Relaxed structures from a DFT study of one added water molecule (whole or as two hydroxyls) in amorphous Ga-Zn oxide (Ga:Zn = 1:2)

They can include metastable forms and reference structures, such as a clean host or a free molecule. Learned potentials proposed many of the starting structures, and made any amorphous part.

A periodic cell (Ga24H2O85Zn48), relaxed in r2SCAN:
159
Lattice="12.5613 0 0 0 12.5613 0 0 0 12.5613" pbc="T T T"
O 4.749 2.696 0.07
Zn 0.456 4.043 0.069
Ga 6.869 10.977 0.317
Zn 6.437 3.618 0.443
O 5.319 11.95 0.407
O 2.17 12.142 0.409
O 7.551 1.797 0.623
O 6.454 9.199 0.587
O 11.32 10.885 0.687
O 2.997 9.615 0.796
Ga 8.978 6.381 0.886
O 10.522 7.34 0.93
O 0.71 7.655 0.881
O 9.148 4.536 1.24
Zn 4.699 9.053 1.427
O 8.228 11.596 1.37
Zn 3.326 2.717 1.498
Zn 0.618 11.589 1.509
Zn 10.82 3.678 1.643
Zn 3.795 11.823 1.617
O 12.344 4.976 1.741
Ga 11.99 6.798 1.895
Ga 9.971 11.386 1.876
O 6.477 4.687 2.047
Zn 1.674 8.859 2.016
Zn 6.343 6.663 2.142
O 4.645 7.294 2.1
Ga 7.939 0.901 2.2
O 9.858 0.654 2.4
O 8.167 6.951 2.438
O 0.259 0.679 2.53
O 3.456 0.838 2.717
H 5.336 3.912 2.719
Ga 8.124 4.297 2.786
O 1.918 3.021 3.017
O 4.598 3.285 3.001
O 4.347 10.503 3.018
O 6.457 0.151 3.073
O 1.127 10.567 3.071
O 7.822 2.531 3.335
Ga 1.798 1.218 3.444
Ga 11.284 1.201 3.431
Zn 0.408 4.168 3.443
O 10.365 10.461 3.4
O 11.287 3.044 3.495
Zn 5.137 1.503 3.588
O 12.067 7.363 3.619
Zn 3.887 7.218 3.81
O 2.163 8.114 3.78
Ga 5.894 11.126 3.822
O 7.048 9.722 4.071
Zn 3.153 4.038 4.214
O 9.095 4.936 4.209
Zn 2.763 10.061 4.176
Zn 12.116 11.039 4.198
Zn 8.689 6.82 4.319
Zn 8.877 10.274 4.611
O 1.41 5.175 4.693
O 4.162 5.6 4.801
Ga 0.982 6.958 4.806
O 11.361 0.232 4.99
O 6.813 6.828 5.018
Zn 10.246 3.67 5.092
Zn 11.268 8.453 5.086
O 1.62 0.885 5.226
Ga 7.473 2.595 5.182
O 4.572 8.572 5.199
Ga 6.381 8.583 5.343
O 5.93 1.631 5.412
O 9.344 8.416 5.379
H 5.729 0.06 5.601
O 5.437 11.661 5.551
Ga 5.699 5.569 5.754
O 12.308 9.945 5.761
O 9.107 2.251 5.868
O 8.413 11.526 5.968
Zn 9.636 0.369 6.115
O 3.359 3.367 6.133
O 6.796 4.133 6.097
O 12.074 7.003 6.191
O 2.71 10.283 6.235
O 2.142 7.261 6.375
Zn 12.47 0.643 6.629
Ga 2.468 1.812 6.565
Zn 2.85 5.335 6.614
Ga 3.43 8.521 6.62
O 11.199 4.113 6.74
Zn 5.074 2.56 6.845
Ga 0.968 10.326 7.049
Zn 4.11 11.511 7.012
Ga 10.922 5.889 7.12
O 9.105 6.299 7.117
O 7 8.763 7.109
Ga 8.754 8.135 7.15
O 3.794 0.85 7.416
O 4.833 5.894 7.422
Zn 7.192 11.242 7.405
O 10.759 0.951 7.647
Zn 7.906 4.848 7.605
O 1.035 2.034 7.685
Zn 0.725 7.116 7.895
O 0.752 11.914 7.886
Zn 10.169 2.773 8.027
Zn 0.328 3.79 8.01
O 1.584 5.242 8.146
O 4.176 8.596 8.245
O 1.038 9.038 8.397
O 5.533 11.508 8.397
Zn 5.886 7.697 8.539
O 5.465 3.108 8.612
O 8.555 3.479 8.707
O 9.438 8.738 8.721
O 11.588 6.376 8.77
O 8.543 11.539 8.853
Ga 5.112 4.868 8.958
Zn 10.351 12.434 9.101
Zn 1.435 0.691 9.158
Zn 4.652 0.714 9.248
O 6.787 5.781 9.24
O 11.589 3.33 9.402
Zn 7.109 2.699 9.639
Zn 2.846 8.929 9.598
Zn 12.405 9.633 9.785
Zn 10.282 7.443 9.894
Zn 2.144 5.589 9.993
Ga 9.005 10.108 9.976
Zn 5.57 10.401 10.023
O 10.82 10.844 10.115
O 3.017 1.299 10.242
O 6.36 8.601 10.159
O 3.854 4.768 10.268
Zn 11.351 4.997 10.288
Zn 7.901 0.143 10.357
O 6.241 1.12 10.358
O 2.118 7.459 10.55
O 3.664 10.473 10.465
O 9.551 1.143 10.692
Ga 7.915 5.42 10.712
O 0.218 0.684 10.804
Zn 11.386 2.003 10.774
O 9.676 5.828 10.777
O 11.737 8.203 10.993
Zn 3.566 3.056 11.083
O 7.307 10.992 11.082
O 0.477 5.445 11.277
O 0.862 10.335 11.291
O 7.503 3.754 11.354
O 9.034 8.96 11.469
Zn 11.982 11.644 11.518
Ga 0.67 7.313 11.636
Ga 7.259 8.354 11.709
Zn 1.813 1.13 11.887
Ga 2.55 10.61 11.885
Zn 9.052 2.562 12.066
O 7.535 6.574 12.218
Zn 5.785 1.093 12.269
O 11.084 3.029 12.411
O 2.021 2.947 12.524
Zn 10.753 9.023 12.493

A periodic cell (Ga24H2O85Zn48), relaxed in HSE06:
159
Lattice="12.5613 0 0 0 12.5613 0 0 0 12.5613" pbc="T T T"
O 4.75 2.693 0.072
Zn 0.471 4.056 0.074
Zn 6.44 3.605 0.433
Ga 6.849 10.984 0.351
O 5.31 11.964 0.446
O 2.157 12.139 0.406
O 7.556 1.795 0.622
O 6.457 9.202 0.602
O 11.308 10.898 0.684
O 2.995 9.627 0.81
Ga 8.965 6.406 0.914
O 10.512 7.354 0.948
O 0.701 7.655 0.877
O 9.148 4.567 1.256
Zn 4.695 9.046 1.428
O 8.227 11.605 1.374
Zn 3.327 2.715 1.501
Zn 0.611 11.594 1.517
Zn 10.816 3.7 1.636
Zn 3.776 11.818 1.633
O 12.343 4.987 1.734
Ga 11.987 6.805 1.895
Ga 9.967 11.396 1.878
O 6.479 4.678 2.036
Zn 1.675 8.849 2.018
Zn 6.319 6.637 2.101
O 4.628 7.288 2.093
Ga 7.936 0.903 2.2
O 9.854 0.661 2.402
O 8.133 6.977 2.44
O 0.258 0.68 2.54
O 3.447 0.841 2.722
H 5.329 3.905 2.714
Ga 8.117 4.292 2.783
O 1.919 3.021 3.015
O 4.598 3.285 2.999
O 4.348 10.503 3.032
O 6.465 0.147 3.082
O 1.119 10.562 3.069
O 7.809 2.535 3.331
Ga 1.795 1.225 3.446
Ga 11.282 1.207 3.426
Zn 0.412 4.167 3.428
O 10.354 10.481 3.403
O 11.287 3.046 3.484
Zn 5.138 1.5 3.584
O 12.077 7.363 3.615
Zn 3.892 7.22 3.814
O 2.166 8.114 3.781
Ga 5.89 11.129 3.832
O 7.039 9.731 4.101
Zn 3.152 4.044 4.214
O 9.085 4.937 4.198
Zn 2.752 10.059 4.177
Zn 12.107 11.04 4.203
Zn 8.663 6.817 4.312
Zn 8.873 10.27 4.625
O 1.412 5.178 4.674
O 4.172 5.598 4.796
Ga 0.99 6.953 4.797
O 11.365 0.243 4.983
O 6.811 6.829 5.048
Zn 10.238 3.668 5.079
Zn 11.277 8.447 5.091
O 1.625 0.893 5.223
Ga 7.466 2.599 5.177
O 4.577 8.561 5.211
O 5.929 1.638 5.41
O 9.352 8.407 5.376
Ga 6.378 8.58 5.359
O 5.433 11.686 5.547
H 5.724 0.081 5.59
O 9.102 2.247 5.838
Ga 5.696 5.564 5.758
O 12.316 9.944 5.762
O 8.428 11.518 5.997
Zn 9.642 0.375 6.101
O 3.352 3.364 6.128
O 6.798 4.135 6.091
O 12.078 6.99 6.18
O 2.716 10.276 6.239
O 2.145 7.256 6.363
Zn 12.469 0.639 6.634
Ga 2.464 1.813 6.561
Zn 2.864 5.335 6.622
Ga 3.427 8.517 6.619
O 11.2 4.112 6.727
Zn 5.064 2.563 6.84
Ga 0.976 10.323 7.046
Zn 4.115 11.528 7.006
Ga 10.928 5.883 7.11
O 9.116 6.29 7.121
Ga 8.758 8.117 7.136
O 7.011 8.744 7.116
O 3.791 0.863 7.415
O 4.827 5.863 7.422
Zn 7.196 11.253 7.424
O 10.755 0.943 7.644
Zn 7.909 4.839 7.607
O 1.037 2.037 7.68
Zn 0.731 7.111 7.874
O 0.779 11.914 7.871
Zn 10.183 2.774 8.018
Zn 0.33 3.792 8.006
O 1.591 5.242 8.149
O 4.17 8.562 8.24
O 1.05 9.034 8.387
O 5.528 11.51 8.401
O 5.47 3.105 8.61
Zn 5.893 7.705 8.551
O 8.552 3.449 8.678
O 9.468 8.72 8.693
O 11.606 6.359 8.752
O 8.534 11.516 8.893
Ga 5.115 4.858 8.961
Zn 10.32 12.455 9.112
Zn 1.433 0.701 9.153
Zn 4.66 0.733 9.245
O 6.781 5.774 9.247
O 11.593 3.325 9.399
Zn 7.112 2.705 9.642
Zn 2.865 8.915 9.604
Zn 12.435 9.621 9.789
Zn 10.31 7.425 9.865
Ga 9.072 10.082 9.936
Zn 2.155 5.598 9.992
Zn 5.568 10.415 10.045
O 10.85 10.84 10.079
O 3.018 1.303 10.242
O 6.347 8.601 10.172
O 3.857 4.763 10.267
Zn 11.354 4.992 10.282
Zn 7.894 0.108 10.407
O 6.253 1.123 10.362
O 3.656 10.459 10.483
O 2.119 7.458 10.565
O 9.554 1.123 10.693
Ga 7.91 5.44 10.722
O 9.67 5.825 10.728
O 0.214 0.684 10.801
Zn 11.389 2.009 10.782
O 11.739 8.194 10.989
Zn 3.563 3.059 11.095
O 7.247 10.994 11.123
O 0.476 5.445 11.277
O 0.859 10.326 11.306
O 7.516 3.769 11.353
O 9.034 8.999 11.454
Zn 11.98 11.636 11.505
Ga 0.669 7.306 11.637
Ga 7.266 8.396 11.707
Zn 1.813 1.125 11.876
Ga 2.544 10.606 11.895
Zn 9.051 2.554 12.058
O 7.559 6.61 12.212
Zn 5.776 1.086 12.265
O 11.069 3.033 12.411
O 2.019 2.941 12.526
Zn 10.752 9.022 12.485

A periodic cell (Ga24H2O85Zn48), relaxed in r2SCAN:
159
Lattice="12.5613 0 0 0 12.5613 0 0 0 12.5613" pbc="T T T"
O 4.716 2.728 0.009
Ga 6.943 10.973 0.282
O 5.408 11.965 0.32
O 2.3 12.096 0.43
Zn 6.432 3.589 0.482
O 7.558 1.77 0.645
O 6.498 9.204 0.557
O 2.922 9.352 0.624
O 3.391 5.337 0.702
O 11.434 10.874 0.731
O 0.596 7.764 0.924
Ga 8.898 6.367 0.972
O 10.447 7.321 0.989
Zn 3.239 3.343 1.163
H 3.853 6.102 1.222
Zn 4.69 8.959 1.223
O 9.112 4.517 1.27
O 8.319 11.578 1.323
Zn 0.751 11.603 1.574
Zn 3.962 11.946 1.583
Zn 10.799 3.689 1.658
O 12.35 4.97 1.689
Ga 11.954 6.788 1.91
Ga 10.05 11.378 1.883
O 4.582 7.182 1.97
O 6.414 4.516 2.135
Zn 1.748 8.844 2.088
Ga 7.959 0.847 2.224
Zn 6.236 6.436 2.257
O 9.947 0.638 2.39
O 0.423 0.796 2.456
O 8.044 6.904 2.503
O 4.46 10.339 2.672
Ga 8.09 4.2 2.815
O 3.636 0.799 2.863
O 2.249 3.171 2.862
O 6.565 12.558 3.131
O 1.29 10.613 3.157
Ga 1.974 1.351 3.347
Zn 0.5 4.15 3.312
Ga 11.407 1.188 3.384
O 7.925 2.43 3.375
O 10.423 10.433 3.407
O 11.388 3.035 3.474
O 12.007 7.239 3.663
Ga 5.902 10.932 3.689
Zn 3.873 7.207 3.766
O 2.124 7.955 3.763
Zn 5.041 0.839 4.16
O 9.103 4.877 4.203
O 7.08 9.646 4.169
Zn 3.044 10.43 4.204
Zn 12.19 10.984 4.217
Zn 3.093 4.144 4.333
O 4.449 5.449 4.385
Zn 8.691 6.761 4.351
Zn 8.922 10.234 4.611
O 1.363 5.063 4.719
Ga 0.979 6.867 4.814
O 11.454 0.215 4.947
O 4.662 11.539 4.967
O 1.632 1.157 5.133
Zn 10.313 3.647 5.066
Zn 11.292 8.411 5.097
Ga 7.531 2.534 5.204
O 6.866 6.764 5.152
O 4.582 8.472 5.169
O 9.367 8.381 5.391
Ga 6.383 8.503 5.413
O 6.029 1.588 5.563
Ga 5.699 5.457 5.691
O 12.273 9.921 5.8
O 9.182 2.243 5.894
O 8.453 11.529 5.931
Zn 9.71 0.353 6.072
O 6.829 4.072 6.126
O 3.424 3.423 6.173
O 12.117 6.975 6.216
O 2.705 10.199 6.276
O 2.194 7.118 6.374
Zn 12.52 0.667 6.595
Ga 2.512 1.855 6.575
Ga 3.417 8.464 6.589
O 11.207 4.106 6.75
Zn 2.849 5.268 6.842
Zn 4.244 11.55 6.837
Zn 5.153 2.56 6.921
Ga 0.984 10.286 7.05
Ga 10.938 5.88 7.138
O 9.127 6.295 7.139
O 7.029 8.76 7.15
Ga 8.787 8.132 7.168
O 4.768 5.746 7.326
O 3.831 0.849 7.377
Zn 7.302 11.277 7.403
O 10.81 0.946 7.627
Zn 7.922 4.854 7.591
O 1.084 2.023 7.709
O 0.77 11.908 7.83
Zn 0.732 7.102 7.915
Zn 10.124 2.746 8.002
Zn 0.281 3.737 8.022
O 1.525 5.198 8.249
O 4.18 8.436 8.224
O 5.59 11.457 8.279
O 1.063 9.004 8.407
Zn 5.948 7.728 8.567
O 5.377 3.119 8.716
O 8.513 3.462 8.7
O 9.457 8.765 8.733
O 11.584 6.409 8.779
O 8.611 11.568 8.838
Ga 5.09 4.905 8.971
Zn 10.426 12.427 9.083
Zn 1.427 0.626 9.158
Zn 4.663 0.608 9.207
O 6.751 5.808 9.227
O 11.539 3.325 9.408
Zn 7.074 2.697 9.648
Zn 2.893 8.897 9.588
Zn 12.424 9.635 9.783
Zn 10.291 7.479 9.932
Ga 9.034 10.133 9.998
Zn 5.629 10.407 9.994
Zn 2.089 5.583 10.072
O 10.846 10.859 10.136
O 3.049 1.202 10.209
O 6.4 8.611 10.182
Zn 7.945 0.168 10.334
O 6.242 1.074 10.319
O 3.85 4.815 10.327
Zn 11.332 5.019 10.252
O 3.736 10.45 10.436
O 2.153 7.463 10.608
O 9.567 1.158 10.695
Ga 7.897 5.407 10.711
O 9.645 5.831 10.705
O 0.233 0.684 10.812
Zn 11.397 1.996 10.784
Zn 3.59 2.972 10.894
O 11.765 8.234 11.019
O 7.384 10.988 11.037
O 0.937 10.433 11.18
O 0.426 5.505 11.283
O 7.476 3.744 11.362
O 9.085 8.948 11.478
Zn 12.014 11.639 11.55
Ga 0.699 7.357 11.694
Ga 7.319 8.334 11.715
Zn 1.859 1.069 11.89
Ga 2.605 10.561 11.865
Zn 9.042 2.55 12.077
Zn 5.803 1.136 12.243
O 7.526 6.549 12.225
O 1.924 2.949 12.291
H 3.684 5.415 12.338
O 11.058 3.027 12.421
Zn 0.357 4.023 12.53
Zn 10.791 8.991 12.549

A periodic cell (Ga24H2O85Zn48), relaxed in HSE06:
159
Lattice="12.5613 0 0 0 12.5613 0 0 0 12.5613" pbc="T T T"
O 4.723 2.729 0.016
Ga 6.945 10.974 0.291
O 5.421 11.973 0.335
O 2.297 12.093 0.423
Zn 6.44 3.584 0.484
O 7.565 1.77 0.65
O 6.499 9.208 0.554
O 2.926 9.364 0.638
O 3.417 5.346 0.696
O 11.427 10.883 0.732
O 0.592 7.757 0.918
Ga 8.895 6.381 0.987
O 10.447 7.322 0.996
Zn 3.242 3.357 1.163
H 3.869 6.111 1.218
Zn 4.692 8.955 1.235
O 9.116 4.537 1.285
O 8.325 11.583 1.32
Zn 0.758 11.607 1.58
Zn 3.96 11.944 1.581
Zn 10.801 3.708 1.654
O 12.354 4.976 1.687
Ga 11.955 6.791 1.911
Ga 10.051 11.384 1.886
O 4.586 7.179 1.975
O 6.429 4.52 2.133
Zn 1.746 8.834 2.09
Ga 7.961 0.845 2.225
Zn 6.241 6.431 2.261
O 9.947 0.639 2.394
O 0.427 0.795 2.466
O 8.042 6.932 2.502
O 4.466 10.343 2.68
Ga 8.094 4.193 2.816
O 3.631 0.788 2.871
O 2.257 3.165 2.864
O 6.58 12.545 3.136
O 1.291 10.611 3.159
Zn 0.504 4.138 3.299
Ga 11.409 1.19 3.379
Ga 1.978 1.35 3.35
O 7.915 2.43 3.373
O 10.414 10.447 3.41
O 11.389 3.032 3.466
O 12.004 7.237 3.66
Ga 5.903 10.929 3.696
Zn 3.87 7.198 3.768
O 2.115 7.925 3.751
Zn 5.057 0.828 4.153
O 9.098 4.877 4.199
O 7.072 9.647 4.19
Zn 3.046 10.453 4.204
Zn 12.184 10.982 4.221
Zn 3.077 4.145 4.347
Zn 8.678 6.76 4.347
O 4.442 5.44 4.396
Zn 8.917 10.231 4.624
O 1.349 5.056 4.712
Ga 0.974 6.855 4.806
O 11.461 0.223 4.939
O 4.67 11.538 4.972
O 1.642 1.164 5.132
Zn 10.311 3.646 5.059
O 6.851 6.758 5.134
Zn 11.292 8.406 5.103
Ga 7.528 2.54 5.202
O 4.58 8.462 5.175
O 9.368 8.378 5.399
Ga 6.376 8.491 5.415
O 6.024 1.607 5.554
Ga 5.695 5.454 5.691
O 12.279 9.917 5.799
O 9.18 2.244 5.874
O 8.457 11.537 5.939
Zn 9.719 0.361 6.057
O 6.829 4.078 6.12
O 3.41 3.426 6.181
O 12.113 6.964 6.206
O 2.706 10.196 6.275
O 2.19 7.117 6.364
Zn 12.519 0.665 6.6
Ga 2.507 1.857 6.577
Ga 3.409 8.462 6.582
O 11.204 4.11 6.746
Zn 4.239 11.563 6.839
Zn 5.141 2.574 6.91
Zn 2.855 5.279 6.857
Ga 0.988 10.285 7.046
Ga 10.935 5.879 7.133
O 9.128 6.29 7.139
O 7.024 8.72 7.146
Ga 8.781 8.12 7.166
O 4.776 5.731 7.332
O 3.829 0.861 7.374
Zn 7.305 11.311 7.41
O 10.808 0.938 7.625
Zn 7.923 4.846 7.595
O 1.083 2.027 7.705
O 0.791 11.908 7.816
Zn 0.725 7.105 7.896
Zn 10.137 2.746 7.998
Zn 0.281 3.742 8.016
O 4.165 8.417 8.216
O 1.523 5.206 8.252
O 5.587 11.464 8.281
O 1.06 9.006 8.399
Zn 5.939 7.73 8.572
O 5.386 3.116 8.711
O 8.513 3.439 8.678
O 9.449 8.76 8.725
O 11.583 6.411 8.766
O 8.602 11.561 8.854
Ga 5.095 4.894 8.976
Zn 10.402 12.433 9.087
Zn 1.42 0.635 9.155
Zn 4.67 0.635 9.203
O 6.746 5.795 9.243
O 11.545 3.327 9.408
Zn 2.895 8.889 9.587
Zn 7.077 2.71 9.654
Zn 12.433 9.627 9.79
Zn 10.292 7.477 9.92
Ga 9.045 10.124 9.99
Zn 5.624 10.407 9.999
Zn 2.093 5.593 10.071
O 10.848 10.853 10.122
O 3.048 1.21 10.206
Zn 11.333 5.026 10.239
O 6.388 8.606 10.189
O 6.254 1.079 10.322
O 3.848 4.809 10.319
Zn 7.942 0.15 10.355
O 3.731 10.436 10.45
O 2.146 7.465 10.618
O 9.572 1.148 10.693
Ga 7.895 5.417 10.723
O 9.637 5.828 10.673
O 0.227 0.684 10.81
Zn 11.398 2.003 10.787
Zn 3.585 2.975 10.914
O 11.764 8.226 11.017
O 7.379 10.978 11.05
O 0.934 10.43 11.186
O 0.424 5.503 11.28
O 7.491 3.75 11.366
O 9.081 8.954 11.472
Zn 12.006 11.631 11.539
Ga 0.691 7.349 11.693
Ga 7.318 8.347 11.713
Zn 1.857 1.065 11.878
Ga 2.598 10.552 11.871
Zn 9.046 2.538 12.072
Zn 5.808 1.137 12.243
O 7.543 6.565 12.224
O 1.926 2.945 12.301
H 3.698 5.428 12.334
O 11.058 3.026 12.425
Zn 0.36 4.027 12.528
Zn 10.787 8.985 12.543
